Relaxed structures: Ta(110) on Y2O3(110) (bixbyite structure)

The metal film is strained to fit the substrate, and the learned potential PET-MAD placed it. DFT then relaxed the substrate's upper half and the film's two nearest planes, with the rest of the film rigid.

The substrate's slab alone (48 O and 32 Y atoms), relaxed in r2SCAN+rVV10:
80
Lattice="-3.0551 8.641 0 -9.1652 0 0 0 0 33.8599" pbc="T T F"
O -3.92 4.39 5.5
O -6.877 6.312 5.565
O -9.703 2.735 5.732
Y -7.374 8.434 5.7
O -5.504 1.663 5.784
Y -7.662 2.129 5.909
Y -4.6 6.423 5.876
Y -1.822 4.477 6.059
O -2.401 6.682 6.081
O -5.33 8.623 6.123
Y -4.784 3.307 7.224
O -8.303 0.817 7.447
Y -1.335 1.385 7.526
O -7.094 3.423 7.501
O -8.297 7.821 7.515
Y -7.466 5.655 7.609
O -2.595 3.245 7.749
O -9.658 5.267 7.75
O -5.146 5.54 7.792
Y -10.524 7.386 7.859
O -2.322 0.101 9.156
O -5.114 2.201 9.238
Y -7.428 2.013 9.287
O -2.597 6.333 9.424
Y -4.58 0.002 9.524
O -9.64 2.306 9.548
Y -1.542 4.313 9.504
O -7.107 6.431 9.734
Y -4.792 6.62 9.735
O -9.907 8.563 9.817
Y -1.72 1.218 11.097
O -7.105 3.055 11.22
O -9.642 5.394 11.198
O -2.582 3.374 11.29
Y -4.781 2.96 11.364
O -5.115 5.175 11.445
Y -10.891 7.281 11.364
O -3.914 0.801 11.519
O -3.914 7.835 11.528
Y -7.44 5.261 11.607
O -6.969 0.005 12.915
O -0.727 1.928 12.999
Y -10.495 4.181 12.992
Y -4.579 6.478 13.232
O -6.837 6.801 13.151
Y -7.639 2.16 13.259
O -2.325 6.163 13.315
Y -4.775 0.134 13.5
O -5.383 2.386 13.469
O -8.311 4.314 13.556
O -2.221 3.514 14.943
O -5.26 5.106 14.928
Y -10.882 7.713 14.859
O -4.059 7.788 15.019
Y -1.328 1.354 15.082
Y -7.455 5.687 15.098
O -3.526 0.939 15.195
O -8.153 1.282 15.294
Y -4.383 3.077 15.313
O -8.685 7.569 15.273
O -8.488 4.413 16.672
Y -4.425 6.326 16.72
O -11.26 6.484 16.679
O -5.619 2.007 16.926
Y -1.558 4.298 17.004
O -6.601 6.588 17.041
Y -7.604 8.6 17.081
O -1.011 2.081 17.196
Y -7.832 2.284 17.328
O -3.815 4.218 17.33
Y -7.971 5.505 18.52
O -4.061 7.398 18.615
O -8.79 7.585 18.555
O -3.488 1.202 18.741
Y -4.816 2.936 18.69
Y -10.899 7.243 18.701
O -8.295 0.809 18.864
Y -1.322 0.805 18.897
O -6.807 3.684 18.932
O -10.125 5.14 18.953

The strained film alone (40 Ta atoms), relaxed in r2SCAN+rVV10:
40
Lattice="-3.0551 8.641 0 -9.1652 0 0 0 0 33.8599" pbc="T T F"
Ta -2.327 0.179 21.38
Ta -8.132 1.043 21.38
Ta -4.771 1.907 21.38
Ta -1.411 2.771 21.38
Ta -7.215 3.635 21.38
Ta -3.855 4.499 21.38
Ta -9.659 5.363 21.38
Ta -6.299 6.227 21.38
Ta -2.938 7.092 21.38
Ta -8.743 7.956 21.38
Ta -0.648 0.611 23.56
Ta -6.453 1.475 23.56
Ta -3.092 2.339 23.56
Ta -8.897 3.203 23.56
Ta -5.536 4.067 23.56
Ta -2.175 4.931 23.56
Ta -7.98 5.795 23.56
Ta -4.619 6.659 23.56
Ta -10.424 7.523 23.56
Ta -7.063 8.387 23.56
Ta -2.329 0.178 25.855
Ta -8.133 1.042 25.855
Ta -4.773 1.906 25.855
Ta -1.412 2.771 25.855
Ta -7.217 3.635 25.855
Ta -3.856 4.499 25.855
Ta -9.661 5.363 25.855
Ta -6.3 6.227 25.855
Ta -2.94 7.091 25.855
Ta -8.744 7.955 25.855
Ta -0.648 0.61 28.186
Ta -6.453 1.474 28.186
Ta -3.092 2.338 28.186
Ta -8.897 3.203 28.186
Ta -5.536 4.067 28.186
Ta -2.176 4.931 28.186
Ta -7.98 5.795 28.186
Ta -4.62 6.659 28.186
Ta -10.424 7.523 28.186
Ta -7.064 8.387 28.186
